Relaxed structures: P4/mmm TiAlN2(001) [rock salt (100)] on P41212 TeO2(101)

10 cells of TiAlN2(001) on 2 of TeO2(101), with [3-10] along [10-1]; the film is strained by +3.3% and −2.9% in the plane and +0.1% along its normal. The learned potential PET-MAD placed the film on the substrate, for up to three pairs of terminations. DFT then relaxed up to 6 Å on each side of the interface, with the rest of the substrate held and the rest of the film rigid, and the same atoms of each slab alone.

The interface (30 Al, 60 N, 80 O, 40 Te and 30 Ti atoms), relaxed in r2SCAN+rVV10:
240
Lattice="0 8.9761 0 -9.5518 0 0 0 0 44.8" pbc="T T F"
O -5.684 0.232 6.549
O -0.908 0.232 6.549
Te -4.819 7.467 6.651
Te -0.043 7.467 6.651
O -8.831 5.413 6.792
O -4.055 5.413 6.792
O -5.524 2.971 7.05
O -0.748 2.971 7.05
Te -6.876 1.696 7.38
Te -2.1 1.696 7.38
O -6.179 6.709 7.729
O -1.404 6.709 7.729
O -8.517 8.15 8.138
O -3.741 8.15 8.138
Te -9.382 4.393 8.274
Te -4.606 4.393 8.274
O -7.988 3.124 8.53
O -3.212 3.124 8.53
O -6.44 1.051 9.117
O -1.664 1.051 9.117
O -7.931 5.573 9.421
O -3.155 5.573 9.421
Te -7.28 7.318 9.412
Te -2.504 7.318 9.412
Te -4.866 1.395 10.561
Te -0.091 1.395 10.561
O -8.893 7.744 10.722
O -4.117 7.744 10.722
O -5.422 3.183 10.773
O -0.646 3.183 10.773
O -5.924 5.796 11.28
O -1.148 5.796 11.28
Te -7.055 4.29 11.582
Te -2.279 4.29 11.582
O -6.008 0.507 11.786
O -1.233 0.507 11.786
O -8.396 1.86 12.205
O -3.62 1.86 12.205
Te -9.443 7.053 12.408
Te -4.667 7.053 12.408
O -8.319 5.567 12.696
O -3.543 5.567 12.696
O -7.82 8.14 13.219
O -3.044 8.14 13.219
O -6.507 3.693 13.284
O -1.731 3.693 13.284
Te -7.273 0.957 13.419
Te -2.497 0.957 13.419
Te -4.885 3.952 14.615
Te -0.109 3.952 14.615
O -8.895 1.215 14.75
O -4.119 1.215 14.75
O -5.432 5.744 14.816
O -0.656 5.744 14.816
O -5.931 8.317 15.339
O -1.155 8.317 15.339
Te -7.055 6.831 15.626
Te -2.279 6.831 15.626
O -6.008 3.049 15.829
O -1.233 3.049 15.829
O -8.396 4.401 16.249
O -3.62 4.401 16.249
Te -9.443 0.618 16.452
Te -4.667 0.618 16.452
O -8.319 8.109 16.739
O -3.543 8.109 16.739
O -7.82 1.705 17.263
O -3.044 1.705 17.263
O -6.507 6.234 17.328
O -1.731 6.234 17.328
Te -7.273 3.498 17.463
Te -2.497 3.498 17.463
Te -4.885 6.493 18.659
Te -0.109 6.493 18.659
O -8.895 3.756 18.794
O -4.119 3.756 18.794
O -5.432 8.285 18.86
O -0.656 8.285 18.86
O -5.931 1.882 19.383
O -1.155 1.882 19.383
Te -7.055 0.396 19.67
Te -2.279 0.396 19.67
O -6.008 5.59 19.873
O -1.233 5.59 19.873
O -8.396 6.942 20.293
O -3.62 6.942 20.293
Te -9.428 3.174 20.505
Te -4.684 3.175 20.49
O -8.295 1.71 20.809
O -3.592 1.673 20.846
O -2.964 4.168 21.14
O -7.817 4.259 21.306
O -6.497 8.783 21.362
O -1.77 8.8 21.353
Te -2.502 5.949 21.475
Te -7.264 6.04 21.539
Te -9.546 8.867 22.552
Te -4.66 0.232 22.739
O -8.731 6.358 22.996
O -0.583 1.687 23.129
O -5.562 1.913 23.103
O -0.739 4.228 23.302
O -3.829 5.524 23.268
O -1.158 7.879 23.579
Te -7.215 2.742 23.816
Te -1.994 2.834 23.793
O -3.172 0.874 23.89
O -6.267 4.38 23.858
O -8.04 0.253 23.954
O -5.327 8.274 24.203
Te -0.38 5.93 24.455
Te -4.633 5.21 24.945
Te -7.186 7.876 25.1
O -7.268 2.298 25.627
O -1.487 2.831 25.643
O -8.697 4.897 25.589
Te -2.538 8.823 25.646
O -4.518 3.404 25.654
O -9.192 7.518 25.715
O -2.792 5.413 25.837
Ti -2.057 4.076 27.268
Ti -1.146 1.507 27.402
Ti -7.66 2.213 27.479
Ti -4.827 3.165 27.528
Ti -8.675 4.901 27.452
Ti -2.938 6.599 27.561
Ti -0.018 7.654 27.562
N -8.717 0.486 27.79
Ti -4.005 0.45 27.809
N -5.787 1.36 27.824
N -0.074 3.152 27.809
N -6.774 4.049 27.829
N -1.016 5.82 27.788
N -4.859 7.616 27.837
Ti -6.752 8.544 27.81
N -2.952 2.288 27.901
Ti -5.853 5.853 27.896
N -7.733 6.71 27.894
N -1.967 8.499 27.879
N -3.938 4.907 27.991
Al -0.104 3.159 29.742
Al -1.034 5.804 29.728
Al -8.75 0.503 29.754
Al -5.838 1.391 29.821
N -1.041 1.358 29.842
N -7.728 2.24 29.837
Al -2.894 2.268 29.808
Al -6.821 4.013 29.809
Al -7.799 6.725 29.839
N -2.934 6.727 29.847
Al -1.954 8.521 29.803
N -3.906 0.45 29.871
N -4.886 3.133 29.884
N -1.967 4.047 29.891
N -8.696 4.926 29.87
Al -3.85 4.889 29.865
N -5.833 5.847 29.88
Al -4.804 7.614 29.859
N -0.084 7.634 29.852
N -6.779 8.541 29.87
Ti -3.949 0.468 31.926
Ti -1.034 1.357 31.942
Ti -7.692 2.22 31.929
Ti -4.847 3.12 31.918
Ti -1.997 4.053 31.936
Ti -8.739 4.95 31.932
Ti -5.831 5.842 31.923
Ti -2.891 6.705 31.929
Ti -0.066 7.617 31.93
Ti -6.792 8.547 31.899
N -8.704 0.459 31.969
N -5.82 1.347 31.967
N -2.93 2.237 31.966
N -0.074 3.131 31.991
N -6.788 4.044 31.968
N -3.917 4.944 31.962
N -1.036 5.839 31.984
N -7.722 6.723 31.963
N -4.846 7.619 31.961
N -2.001 8.537 31.962
Al -8.682 0.449 34.039
N -3.906 0.449 34.039
Al -5.816 1.347 34.039
N -1.04 1.347 34.039
N -7.727 2.244 34.039
Al -2.951 2.244 34.039
N -4.861 3.142 34.039
Al -0.085 3.142 34.039
Al -6.771 4.039 34.039
N -1.995 4.039 34.039
N -8.682 4.937 34.039
Al -3.906 4.937 34.039
N -5.816 5.835 34.039
Al -1.04 5.835 34.039
Al -7.727 6.732 34.039
N -2.951 6.732 34.039
Al -4.861 7.63 34.039
N -0.085 7.63 34.039
N -6.771 8.527 34.039
Al -1.995 8.527 34.039
N -8.683 0.449 36.114
Ti -3.907 0.449 36.119
N -5.817 1.346 36.114
Ti -1.041 1.347 36.119
Ti -7.727 2.244 36.119
N -2.952 2.244 36.114
Ti -4.862 3.142 36.119
N -0.086 3.142 36.114
N -6.773 4.039 36.114
Ti -1.996 4.039 36.119
Ti -8.683 4.937 36.119
N -3.907 4.937 36.114
Ti -5.817 5.835 36.119
N -1.042 5.834 36.114
N -7.728 6.732 36.114
Ti -2.952 6.732 36.119
N -4.862 7.63 36.114
Ti -0.086 7.63 36.119
Ti -6.772 8.527 36.119
N -1.997 8.527 36.114
Al -8.68 0.451 38.187
Al -5.815 1.348 38.187
Al -2.949 2.246 38.187
Al -0.084 3.144 38.187
Al -6.77 4.041 38.187
Al -3.904 4.939 38.187
Al -1.039 5.837 38.187
Al -7.725 6.734 38.187
Al -4.859 7.632 38.187
Al -1.994 8.529 38.187
N -3.913 0.45 38.275
N -1.047 1.348 38.275
N -7.734 2.245 38.275
N -4.868 3.143 38.275
N -2.003 4.04 38.275
N -8.689 4.938 38.275
N -5.823 5.836 38.275
N -2.958 6.733 38.275
N -0.092 7.631 38.275
N -6.779 8.529 38.275

The strained slab of P4/mmm TiAlN2(001) [rock salt (100)] alone (30 Al, 60 N and 30 Ti atoms), relaxed in r2SCAN+rVV10:
120
Lattice="0 8.9761 0 -9.5518 0 0 0 0 24" pbc="T T F"
N -8.686 0.44 6.733
N -5.82 1.337 6.733
N -2.955 2.235 6.733
N -0.089 3.133 6.733
N -6.776 4.03 6.733
N -3.91 4.928 6.733
N -1.044 5.825 6.733
N -7.731 6.723 6.733
N -4.865 7.621 6.733
N -2 8.518 6.733
Ti -3.91 0.44 6.778
Ti -1.044 1.337 6.778
Ti -7.731 2.235 6.778
Ti -4.865 3.133 6.778
Ti -2 4.03 6.778
Ti -8.686 4.928 6.778
Ti -5.82 5.825 6.778
Ti -2.955 6.723 6.778
Ti -0.089 7.621 6.778
Ti -6.776 8.518 6.778
Al -8.685 0.44 8.815
N -3.91 0.44 8.802
Al -5.82 1.337 8.815
N -1.044 1.337 8.802
N -7.73 2.235 8.802
Al -2.954 2.235 8.815
N -4.865 3.133 8.802
Al -0.089 3.133 8.815
Al -6.775 4.03 8.815
N -1.999 4.03 8.802
N -8.686 4.928 8.802
Al -3.91 4.928 8.815
N -5.82 5.825 8.802
Al -1.044 5.825 8.815
Al -7.73 6.723 8.815
N -2.955 6.723 8.802
Al -4.865 7.621 8.815
N -0.089 7.621 8.802
N -6.775 8.518 8.802
Al -1.999 8.518 8.815
N -8.685 0.44 10.89
Ti -3.909 0.44 10.898
N -5.819 1.337 10.89
Ti -1.044 1.337 10.898
Ti -7.73 2.235 10.898
N -2.954 2.235 10.89
Ti -4.865 3.133 10.898
N -0.089 3.133 10.89
N -6.775 4.03 10.89
Ti -1.999 4.03 10.898
Ti -8.685 4.928 10.898
N -3.909 4.928 10.89
Ti -5.819 5.825 10.898
N -1.044 5.825 10.89
N -7.73 6.723 10.89
Ti -2.954 6.723 10.898
N -4.865 7.621 10.89
Ti -0.089 7.621 10.898
Ti -6.775 8.518 10.898
N -1.999 8.518 10.89
Al -8.685 0.44 12.986
N -3.909 0.44 12.986
Al -5.819 1.337 12.986
N -1.043 1.337 12.986
N -7.729 2.235 12.986
Al -2.954 2.235 12.986
N -4.864 3.133 12.986
Al -0.088 3.133 12.986
Al -6.774 4.03 12.986
N -1.998 4.03 12.986
N -8.685 4.928 12.986
Al -3.909 4.928 12.986
N -5.819 5.825 12.986
Al -1.043 5.825 12.986
Al -7.729 6.723 12.986
N -2.954 6.723 12.986
Al -4.864 7.621 12.986
N -0.088 7.621 12.986
N -6.774 8.518 12.986
Al -1.998 8.518 12.986
N -8.686 0.44 15.061
Ti -3.91 0.44 15.066
N -5.82 1.337 15.061
Ti -1.044 1.337 15.066
Ti -7.73 2.235 15.066
N -2.955 2.235 15.061
Ti -4.865 3.133 15.066
N -0.089 3.132 15.061
N -6.776 4.03 15.061
Ti -1.999 4.03 15.066
Ti -8.686 4.928 15.066
N -3.91 4.928 15.061
Ti -5.82 5.825 15.066
N -1.044 5.825 15.061
N -7.731 6.723 15.061
Ti -2.954 6.723 15.066
N -4.865 7.62 15.061
Ti -0.089 7.621 15.066
Ti -6.775 8.518 15.066
N -2 8.518 15.061
Al -8.683 0.442 17.134
Al -5.817 1.339 17.134
Al -2.952 2.237 17.134
Al -0.086 3.134 17.134
Al -6.773 4.032 17.134
Al -3.907 4.93 17.134
Al -1.042 5.827 17.134
Al -7.728 6.725 17.134
Al -4.862 7.622 17.134
Al -1.997 8.52 17.134
N -3.916 0.441 17.221
N -1.05 1.339 17.221
N -7.737 2.236 17.221
N -4.871 3.134 17.221
N -2.006 4.031 17.221
N -8.692 4.929 17.221
N -5.826 5.827 17.221
N -2.961 6.724 17.221
N -0.095 7.622 17.221
N -6.781 8.519 17.221

The strained slab of P4/mmm TiAlN2(001) [rock salt (100)] alone (30 Al, 60 N and 30 Ti atoms), relaxed in r2SCAN+rVV10:
120
Lattice="0 8.9761 0 -9.5518 0 0 0 0 24" pbc="T T F"
N -7.791 0.461 6.743
N -4.925 1.359 6.743
N -2.06 2.256 6.743
N -8.746 3.153 6.743
N -5.881 4.051 6.743
N -3.015 4.949 6.743
N -0.15 5.846 6.743
N -6.836 6.744 6.743
N -3.97 7.641 6.743
N -1.105 8.539 6.743
Al -3.014 0.46 6.852
Al -0.148 1.358 6.851
Al -6.834 2.255 6.851
Al -3.968 3.153 6.852
Al -1.103 4.051 6.852
Al -7.79 4.948 6.852
Al -4.924 5.846 6.851
Al -2.058 6.743 6.851
Al -8.744 7.641 6.852
Al -5.879 8.539 6.852
Ti -7.792 0.462 8.903
N -3.015 0.461 8.902
Ti -4.925 1.358 8.903
N -0.148 1.358 8.901
N -6.834 2.255 8.901
Ti -2.057 2.255 8.903
Ti -8.743 3.152 8.903
N -3.968 3.153 8.902
Ti -5.88 4.051 8.903
N -1.104 4.051 8.902
N -7.79 4.949 8.902
Ti -3.016 4.95 8.903
N -4.924 5.846 8.901
Ti -0.149 5.846 8.903
Ti -6.833 6.743 8.903
N -2.058 6.743 8.901
N -8.744 7.641 8.902
Ti -3.967 7.64 8.903
N -5.88 8.539 8.902
Ti -1.104 8.539 8.903
N -7.79 0.46 11.001
Al -3.014 0.46 10.997
N -4.924 1.358 11.001
Al -0.148 1.358 10.998
Al -6.834 2.255 10.998
N -2.058 2.255 11.001
N -8.745 3.153 11.001
Al -3.968 3.153 10.997
N -5.879 4.051 11.001
Al -1.103 4.051 10.997
Al -7.789 4.948 10.997
N -3.014 4.948 11.001
Al -4.924 5.846 10.998
N -0.148 5.846 11.001
N -6.834 6.743 11.001
Al -2.058 6.743 10.998
Al -8.744 7.641 10.997
N -3.969 7.641 11.001
Al -5.879 8.539 10.997
N -1.103 8.539 11.001
Ti -7.789 0.46 13.093
N -3.013 0.46 13.093
Ti -4.924 1.358 13.093
N -0.148 1.358 13.093
N -6.834 2.255 13.093
Ti -2.058 2.255 13.093
Ti -8.744 3.153 13.093
N -3.968 3.153 13.093
Ti -5.879 4.05 13.093
N -1.103 4.05 13.093
N -7.789 4.948 13.093
Ti -3.013 4.948 13.093
N -4.924 5.846 13.093
Ti -0.148 5.846 13.093
Ti -6.834 6.743 13.093
N -2.058 6.743 13.093
N -8.744 7.641 13.093
Ti -3.968 7.641 13.093
N -5.879 8.539 13.093
Ti -1.103 8.539 13.093
N -7.792 0.461 15.169
Al -3.012 0.459 15.169
N -4.926 1.358 15.169
Al -0.146 1.357 15.169
Al -6.833 2.255 15.169
N -2.061 2.256 15.169
N -8.747 3.153 15.169
Al -3.967 3.152 15.169
Al -1.101 4.05 15.169
N -5.881 4.051 15.169
Al -7.788 4.947 15.169
N -3.016 4.949 15.169
Al -4.922 5.845 15.169
N -0.15 5.846 15.169
N -6.837 6.744 15.169
Al -2.057 6.742 15.169
Al -8.743 7.64 15.169
N -3.971 7.641 15.169
Al -5.877 8.538 15.169
N -1.106 8.539 15.169
Ti -7.795 0.456 17.172
N -3.019 0.457 17.219
Ti -4.93 1.354 17.172
N -0.153 1.355 17.219
N -6.84 2.253 17.219
Ti -2.064 2.252 17.172
Ti -8.75 3.149 17.172
N -3.974 3.15 17.219
Ti -5.885 4.047 17.172
N -1.109 4.048 17.219
N -7.795 4.945 17.219
Ti -3.019 4.944 17.172
N -4.929 5.843 17.219
Ti -0.154 5.842 17.172
Ti -6.84 6.74 17.172
N -2.064 6.741 17.219
N -8.75 7.638 17.219
Ti -3.974 7.637 17.172
N -5.885 8.536 17.219
Ti -1.109 8.535 17.172
